Relaxed structures: amorphous B74C26 at 2.656 g/cm³

A learned potential made each cell by melting and quenching, and DFT then relaxed it at 0 K.

A cell of the glass, at a fixed density (B74C26), relaxed in r2SCAN+rVV10:
100
Lattice="8.8594 0 0 0 8.8594 0 0 0 8.8594" pbc="T T T"
B 6.468 5.63 0.01
B 0.447 5.534 0.111
C 7.912 6.269 0.091
B 4.963 2.205 0.214
B 3.5 3.187 0.164
B 1.773 2.917 0.559
B 6.197 3.531 0.643
B 1.535 7.615 0.615
C 1.355 1.407 0.72
B 8.501 1.615 0.654
B 7.827 7.71 0.676
B 3.971 4.925 0.852
B 2.874 6.471 0.909
B 3.175 8.174 0.908
C 5.581 4.993 1.079
B 6.245 8.452 1.11
B 1.101 4.394 1.46
C 0.303 8.01 1.522
B 7.398 2.855 1.554
B 5.025 0.747 1.697
B 2.723 3.697 1.777
B 0.454 0.663 1.929
B 2.435 1.448 1.923
B 5.556 2.465 1.897
C 3.533 0.365 2.048
B 2.594 5.348 2.1
B 7.696 1.368 2.2
C 6.465 0.329 2.461
C 6.036 5.249 2.493
C 0.242 4.168 2.751
B 8.653 7.253 2.783
C 2.5 2.645 3.036
B 6.353 3.834 3.002
B 7.935 3.004 3.085
B 7.174 6.225 3.072
C 5.161 2.902 3.315
B 5.346 6.32 3.298
B 7.168 7.934 3.326
B 8.755 5.552 3.449
B 8.767 1.469 3.518
C 2.684 6.17 3.456
B 3.995 7.163 3.483
B 3.298 8.827 3.53
B 1.566 1.466 3.559
B 0.934 3.098 3.68
B 3.744 3.12 3.874
B 1.291 6.669 3.884
B 5.956 0.205 3.976
B 8.514 8.647 4.116
B 6.563 2.841 4.36
C 4.546 8.54 4.397
C 2.074 0.325 4.499
C 1.076 8.042 4.506
B 7.464 5.457 4.637
B 6.532 6.968 4.626
B 3.259 5.596 4.788
C 6.504 1.324 4.949
C 3.476 4.063 5.089
B 0.208 5.854 5.139
B 4.894 7.143 5.055
B 8.004 0.961 5.17
B 0.926 3.257 5.298
C 6.969 4.095 5.288
B 4.16 0.738 5.58
C 7.752 6.672 5.631
B 8.742 7.956 5.62
C 2.665 0.954 5.825
C 3.816 6.483 5.947
B 8.305 3.772 5.992
C 5.472 1.357 6.104
B 2.226 3.871 6.067
C 0.744 4.744 6.065
B 8.843 2.166 6.168
B 1.75 2.158 6.423
B 4.303 3.961 6.38
B 5.34 2.79 6.668
B 6.231 4.253 6.681
B 8.819 0.844 6.919
B 4.482 5.625 7.045
B 7.06 6.63 6.965
B 2.809 0.032 7.142
B 3.004 7.176 7.078
C 0.118 8.228 7.123
C 6.017 5.627 7.416
B 1.29 4.932 7.528
B 6.015 1.202 7.57
B 1.506 7.947 7.657
B 2.117 3.309 7.801
B 6.475 2.889 7.945
B 3.533 4.436 7.882
C 7.805 7.641 7.876
B 7.693 1.602 7.986
B 1.878 6.407 8.257
B 3.532 6.072 8.369
C 3.739 8.724 8.353
B 6.925 8.845 8.491
B 2.12 0.258 8.741
B 0.566 3.896 8.674
B 5.155 0.363 8.786
B 7.918 3.144 8.805

A cell of the glass, at a fixed density (B74C26), relaxed in r2SCAN+rVV10:
100
Lattice="8.8594 0 0 0 8.8594 0 0 0 8.8594" pbc="T T T"
B 8.858 4.656 0.135
B 7.233 5.362 0.074
B 6.541 0.216 0.22
C 1.914 0.334 0.326
B 8.208 2.556 0.447
B 3.997 6.125 0.39
B 1.787 7.586 0.358
C 4.345 7.634 0.426
C 7.318 3.811 0.48
B 7.098 7.422 0.695
C 8.086 8.585 0.668
C 2.455 3.095 1.112
B 4.114 3.646 1.131
B 5.151 2.295 1.256
C 5.676 0.8 1.418
B 2.072 1.454 1.452
C 0.771 5.08 1.453
C 7.178 6.175 1.546
C 4.341 5.173 1.582
B 4.767 8.411 1.667
B 6.422 3.495 1.789
B 1.56 6.695 1.777
C 1.883 4.263 1.921
B 8.119 1.979 1.988
B 3.562 2.244 2.002
B 8.193 0.295 2.162
B 5.913 5.364 2.204
B 8.671 6.003 2.334
B 3.073 5.519 2.418
B 6.671 1.011 2.596
B 0.712 1.306 2.7
B 2.657 1.143 3.039
C 4.363 7.916 3.065
B 0.567 4.324 3.166
B 7.045 2.612 3.263
B 8.779 2.809 3.342
B 6.05 4.072 3.278
B 2.523 7.027 3.268
B 0.79 7.281 3.303
B 2.368 4.169 3.468
B 3.376 2.789 3.554
C 3.229 8.607 3.637
B 0.163 8.789 3.639
B 7.291 8.637 3.663
B 6.105 5.7 4.057
B 0.153 5.854 4.089
C 2.869 5.628 4.196
B 5.105 7.117 4.23
B 6.457 1.25 4.333
B 4.751 3.764 4.266
B 0.58 1.544 4.431
C 6.69 7.322 4.353
B 2.265 2.153 4.525
B 1.435 4.893 4.746
B 7.823 2.388 4.759
B 1.525 6.652 4.777
B 7.617 6.133 4.888
B 8.027 0.665 5.026
B 4.071 2.418 5.034
B 4.269 5.562 4.98
B 4.117 8.627 4.969
C 5 1.115 5.23
B 7.074 4.764 5.688
C 7.644 3.385 5.893
B 4.533 3.888 5.935
B 4.473 7.175 5.871
B 1.655 2.315 6.049
B 7.053 7.525 5.952
B 1.414 4.009 6.18
B 1.552 7.557 6.252
C 7.901 8.788 6.426
B 2.985 3.256 6.636
B 6.203 3.595 6.575
B 3.205 8.175 6.589
B 7.48 6.075 6.722
C 5.069 1.072 6.802
B 4.459 5.703 6.82
B 8.835 3.163 6.899
C 0.456 8.492 7.002
B 5.836 6.892 7.061
C 3.608 0.679 7.201
C 2.601 1.79 7.33
B 6.124 5.193 7.261
B 6.207 0.145 7.391
B 5.318 2.485 7.406
C 0.695 4.511 7.582
B 2.477 6.997 7.622
B 2.337 4.515 7.687
C 8.7 5.823 7.74
B 0.792 7.058 7.786
B 7.729 0.853 7.943
B 1.197 1.125 7.862
C 3.283 5.703 7.897
C 8.766 2.015 8.004
B 6.098 3.904 8.285
B 3.039 3.049 8.405
B 5.719 7.693 8.515
B 3.256 8.44 8.461
C 4.752 3.077 8.684
B 0.482 8.503 8.656

A cell of the glass, at a fixed density (B74C26), relaxed in r2SCAN+rVV10:
100
Lattice="8.8594 0 0 0 8.8594 0 0 0 8.8594" pbc="T T T"
C 4.534 2.667 0.119
B 0.076 8.014 0.143
C 8.423 0.609 0.155
B 4.988 0.961 0.162
B 4.977 5.343 0.207
C 0.538 1.717 0.331
B 8.424 5.497 0.342
C 3.107 7.529 0.41
B 2.949 3.052 0.704
B 2.005 1.56 0.85
B 8.538 3.119 0.766
B 3.598 0.111 0.922
C 8.191 6.91 0.925
B 1.605 5.051 0.963
B 5.604 2.143 1.261
B 6.746 7.307 1.274
C 7.055 2.693 1.388
C 0.238 4.46 1.379
B 8.101 1.415 1.461
B 4.39 3.391 1.575
B 2.329 6.639 1.579
B 0.673 7.272 1.62
C 4.625 4.929 1.663
B 5.222 0.535 1.922
C 2.57 0.57 2.1
B 3.389 5.507 2.504
B 6.676 8.536 2.495
B 1.8 1.874 2.554
B 3.073 3.057 2.591
B 1.864 8.117 2.559
B 4.69 2.105 2.785
B 8.206 0.357 2.925
B 7.069 3.27 2.93
B 8.454 4.565 2.858
B 6.052 6.95 2.945
B 0.252 1.834 3.032
B 5.278 5.428 2.982
C 0.339 8.004 3.069
C 3.208 1.51 3.172
B 6.932 5.285 3.329
B 2.86 6.992 3.279
B 5.294 8.487 3.448
C 2.96 4.33 3.542
C 8.476 3.054 3.685
C 5.771 2.564 3.814
B 4.457 6.94 3.769
B 5.909 4.111 4.157
B 1.628 7.801 4.23
B 6.988 0.015 4.275
B 8.318 5.712 4.257
C 0.038 7.192 4.3
B 0.447 4.287 4.39
B 4.311 4.691 4.366
C 1.89 4.731 4.548
B 2.803 1.301 4.625
B 6.062 1.429 4.825
B 1.676 6.255 4.988
C 2.073 0.086 5.121
B 6.803 5.276 5.095
C 7.971 8.017 5.207
B 8.389 3.007 5.288
B 3.024 3.974 5.255
B 4.541 6.722 5.51
C 2.95 2.488 5.685
B 8.306 4.772 5.805
B 6.94 3.8 5.878
B 4.134 1.541 6.039
C 5.745 5.91 6.009
B 7.155 2.139 6.075
B 3.226 0.005 6.237
B 4.297 5.049 6.173
B 8.673 0.027 6.374
B 1.479 0.405 6.536
B 8.795 1.823 6.531
B 1.501 2.576 6.639
C 1.637 6.399 6.562
B 5.684 1.568 6.684
B 3.208 6.281 6.733
B 7.863 7.488 6.723
C 4.042 7.658 6.747
B 2.795 1.451 7.123
B 0.79 5.154 7.064
C 6.341 3.145 7.195
B 6.559 6.471 7.234
B 0.868 7.657 7.241
B 8.082 5.72 7.418
B 5.401 7.891 7.535
C 1.353 3.824 7.644
B 7.489 0.426 7.805
C 5.912 0.465 7.8
B 4.997 3.743 7.863
B 3.7 4.962 7.891
B 0.211 2.776 8.008
B 4.058 6.798 8.303
B 7.216 3.448 8.527
B 6.704 5.27 8.483
B 3.357 1.611 8.637
C 2.408 4.273 8.666
B 5.811 6.786 8.827
B 1.689 7.745 8.822

A cell of the glass, at a fixed density (B74C26), relaxed in r2SCAN+rVV10:
100
Lattice="8.8594 0 0 0 8.8594 0 0 0 8.8594" pbc="T T T"
B 5.713 4.069 0
B 5.525 6.837 0.337
C 6.309 5.49 0.433
B 7.815 5.902 0.392
B 3.233 0.782 0.503
C 1.588 0.86 0.665
B 2.54 3.803 0.715
B 3.481 7.882 0.724
B 4.319 3.604 0.846
B 7.823 7.564 0.846
C 6.346 8.071 0.798
B 4.657 1.773 0.892
B 7.763 2.665 0.939
B 1.892 5.293 1.155
B 0.126 5.105 1.335
B 2.094 7.077 1.278
B 5.511 4.704 1.747
C 8.055 1.344 1.81
B 4.138 0.366 1.884
C 8.301 3.713 1.911
C 8.247 6.446 1.887
B 0.489 0.508 1.952
B 0.566 7.526 1.957
B 2.064 1.519 2.1
B 5.991 8.852 2.104
C 2.168 3.052 2.232
B 4.765 2.958 2.318
B 3.056 6.009 2.382
C 6.889 1.225 2.482
B 0.825 3.84 2.683
B 6.795 3.839 2.689
C 4.536 5.705 2.7
B 1.907 7.247 3.02
C 3.393 3.229 3.172
B 7.393 6.481 3.2
B 6.049 2.256 3.297
B 4.787 8.792 3.378
B 3.09 0.74 3.495
B 0.548 8.286 3.477
B 1.225 0.963 3.56
B 1.967 5.559 3.57
B 5.742 6.163 3.649
B 3.622 4.723 3.651
B 6.385 7.852 3.763
C 2.121 8.422 4.044
C 0.806 4.734 4.055
B 6.923 5.031 4.106
B 4.714 7.365 4.18
B 6.847 3.374 4.343
B 4.814 1.337 4.393
C 3.405 2.224 4.392
B 8.456 5.713 4.409
B 8.145 7.632 4.356
B 0.672 1.831 4.861
B 0.781 3.613 5.151
C 4.014 4.713 5.206
B 5.577 5.193 5.242
B 6.262 2.185 5.288
B 8.086 2.73 5.321
C 2.406 7.676 5.328
B 2.118 2.398 5.472
C 3.876 7.323 5.48
B 7.151 8.776 5.49
C 8.664 6.725 5.631
B 3.692 3.259 5.673
B 5.57 0.778 5.873
B 8.353 1.111 5.946
B 7.782 5.253 5.973
B 1.314 6.895 6.106
B 3.774 5.899 6.151
C 8.581 3.927 6.446
B 4.422 8.457 6.436
B 1.294 1.096 6.509
C 6.339 5.731 6.506
B 7.407 7.039 6.657
B 6.278 8.424 6.915
B 1.998 8.49 6.939
B 5.585 2.191 7.107
B 2.494 2.681 7.087
B 7.901 2.642 7.181
C 4.098 2.917 7.177
B 1.044 4.239 7.339
B 1.925 5.739 7.373
C 8.775 1.288 7.512
C 3.578 5.771 7.711
B 5.795 5.249 7.793
B 1.144 7.187 7.82
B 3.531 8.577 7.915
B 7.982 0.034 8.11
B 4.162 1.485 8.075
B 4.193 4.281 8.088
B 8.357 7.161 8.155
C 1.676 3.227 8.338
C 6.446 0.14 8.424
B 1.069 1.847 8.436
B 6.69 2.767 8.448
C 4.166 6.977 8.491
C 5.744 1.425 8.577
B 0.664 5.714 8.587
B 1.962 8.33 8.826

A cell of the glass, at a fixed density (B74C26), relaxed in r2SCAN+rVV10:
100
Lattice="8.8594 0 0 0 8.8594 0 0 0 8.8594" pbc="T T T"
B 2.223 0.016 0.185
C 3.241 3.159 0.35
B 4.676 3.796 0.407
B 3.699 7.888 0.406
B 5.708 0.825 0.496
B 6.519 7.902 0.471
B 0.418 2.058 0.57
B 3.729 6.073 0.612
C 8.55 4.976 0.695
C 6.446 2.193 0.752
B 8.18 8.224 0.806
B 6.287 5.788 0.88
B 0.581 6.562 0.943
C 1.62 1.114 1.225
C 4.904 5.142 1.239
B 2.259 5.581 1.26
B 0.11 3.613 1.357
B 1.932 3.845 1.443
B 2.372 7.207 1.421
B 5.141 8.316 1.35
B 7.829 2.296 1.48
B 8.828 0.727 1.571
B 2.654 2.254 1.862
C 8.54 5.79 2.023
B 6.93 7.512 2.105
C 7.084 5.978 2.234
B 4.972 0.893 2.297
B 6.229 2.263 2.358
B 2.368 0.498 2.489
C 3.56 1.419 2.806
C 4.896 4.852 2.836
B 1.173 3.592 2.872
B 2.259 4.996 2.89
B 7.497 3.158 3.028
B 1.967 7.855 2.979
C 8.629 0.568 3.097
B 5.608 8.222 3.052
B 0.608 5.243 3.242
B 5.73 3.583 3.286
B 6.29 5.391 3.4
B 7.306 8.557 3.478
B 6.142 0.988 3.581
C 3.599 4.791 3.711
B 0.181 8.046 3.676
B 1.389 6.551 3.816
B 4.272 1.064 4.162
B 1.062 2.65 4.239
B 4.714 7.394 4.224
C 0.147 1.37 4.27
B 2.909 7.43 4.326
B 6.965 3.939 4.479
B 3.734 5.961 4.773
C 5.519 1.66 4.897
B 8.287 2.786 4.934
C 5.593 3.141 4.905
C 0.57 5.595 4.912
B 3.511 3.799 4.978
C 6.76 5.483 5.012
C 8.107 7.928 4.989
C 3.993 8.634 5.026
B 0.626 3.959 5.369
B 5.412 6.249 5.415
B 2.01 6.411 5.445
B 0.1 0.437 5.48
B 2.16 2.964 5.535
B 1.847 1.119 5.553
B 8.094 6.329 5.559
C 2.723 8.607 5.65
B 5.266 7.898 5.823
B 6.926 8.483 5.817
B 5.635 0.705 6.14
C 4.646 3.803 6.144
B 6.263 4.265 6.086
B 4.297 5.413 6.431
B 8.321 3.238 6.734
B 8.181 1.542 6.761
B 1.207 3.629 6.931
B 2.558 5.903 6.909
B 2.389 7.662 6.875
B 0.871 0.783 6.978
C 5.201 6.747 7.015
C 7.014 0.596 7.084
B 2.06 2.11 7.053
B 8.023 6.516 7.275
B 4.599 2.833 7.443
C 7.038 3.929 7.393
B 5.518 1.269 7.677
C 1.627 4.92 7.664
B 3.809 6.711 7.748
B 0.479 2.256 7.782
C 1.382 8.398 7.806
B 7.477 8.096 7.986
C 3.292 2.096 8.068
B 6.435 6.662 8.068
B 0.362 5.705 8.23
B 6.06 3.039 8.309
B 7.464 5.186 8.298
B 0.228 7.492 8.334
B 4.045 0.679 8.432
B 2.549 4.566 8.824

A cell of the glass, at a fixed density (B74C26), relaxed in r2SCAN+rVV10:
100
Lattice="8.8594 0 0 0 8.8594 0 0 0 8.8594" pbc="T T T"
B 1.316 4.868 0.012
C 5.672 1.883 0.131
C 4.504 4.808 0.085
B 3.933 2.183 0.269
B 0.421 3.203 0.521
B 7.535 4.702 0.519
C 4.112 6.263 0.512
B 0.696 6.645 0.531
B 4.692 0.608 0.593
B 0.392 0.665 0.639
B 5.529 6.869 0.68
B 4.526 3.669 1.105
C 7.9 3.394 1.314
B 7.783 0.033 1.426
B 6.478 2.709 1.353
B 6.741 6.001 1.441
B 8.011 7.092 1.373
C 1.846 0.191 1.457
B 6.23 0.887 1.454
B 1.724 3.801 1.466
B 1.976 5.521 1.482
B 3.22 1.054 1.562
B 2.029 7.444 1.566
B 3.132 2.798 1.709
C 3.205 6.456 1.657
B 0.33 3.248 2.316
C 5.647 3.601 2.334
B 0.585 6.579 2.305
B 4.756 0.482 2.415
B 0.41 0.594 2.413
B 8.082 4.587 2.475
B 1.001 4.847 2.836
B 5.588 6.384 2.831
B 4.252 3.375 2.91
B 6.485 4.84 2.867
C 3.966 6.594 2.904
B 8.334 8.025 2.858
B 5.622 2.036 3.021
B 3.711 1.732 3.082
B 1.21 7.99 3.166
C 0.423 1.977 3.264
B 4.802 7.895 3.28
B 1.718 1.746 3.916
B 3.439 5.814 4.097
B 3.689 4.184 4.208
C 6.145 5.624 4.215
B 6.243 7.257 4.246
B 1.999 4.736 4.266
C 7.589 8.05 4.263
B 6.497 2.019 4.469
B 8.286 2.02 4.502
C 2.97 1.62 4.594
B 7.503 4.949 4.605
C 1.388 7.762 4.806
B 4.835 5.228 4.917
B 8.732 7.247 4.904
B 7.384 0.589 4.958
C 4.98 7.749 5.021
B 7.39 3.394 5.134
B 2.86 3.128 5.166
B 2.236 6.394 5.284
C 8.599 5.813 5.414
C 4.771 0.177 5.461
B 4.006 6.623 5.472
C 3.408 0.569 5.593
C 1.137 5.243 5.656
B 5.945 1.092 5.84
C 8.646 1.167 5.909
B 2.328 8.368 5.898
B 5.874 2.821 5.985
C 8.742 2.822 6.008
B 1.314 3.739 6.048
B 4.467 3.814 5.956
B 0.525 8.705 6.395
B 4.865 5.537 6.533
B 7.355 0.508 6.752
B 7.998 6.228 6.845
B 2.883 3.337 6.873
B 7.328 3.326 6.884
B 3.236 6.245 6.969
B 3.407 0.762 7.174
B 2.071 4.878 7.338
C 6.247 5.932 7.254
C 8.103 7.985 7.28
B 8.216 1.919 7.417
B 6.621 7.455 7.42
C 1.738 8.776 7.357
B 6.403 1.883 7.47
B 3.816 4.655 7.504
B 7.271 4.782 7.699
C 3.111 2.134 7.813
B 1.775 1.452 7.909
B 3.646 7.198 8.228
C 4.138 8.621 8.151
B 8.713 5.429 8.279
B 5.518 8.099 8.396
C 0.453 1.911 8.529
B 6.022 5.263 8.814
B 1.405 8.197 8.84
B 8.512 8.061 8.855
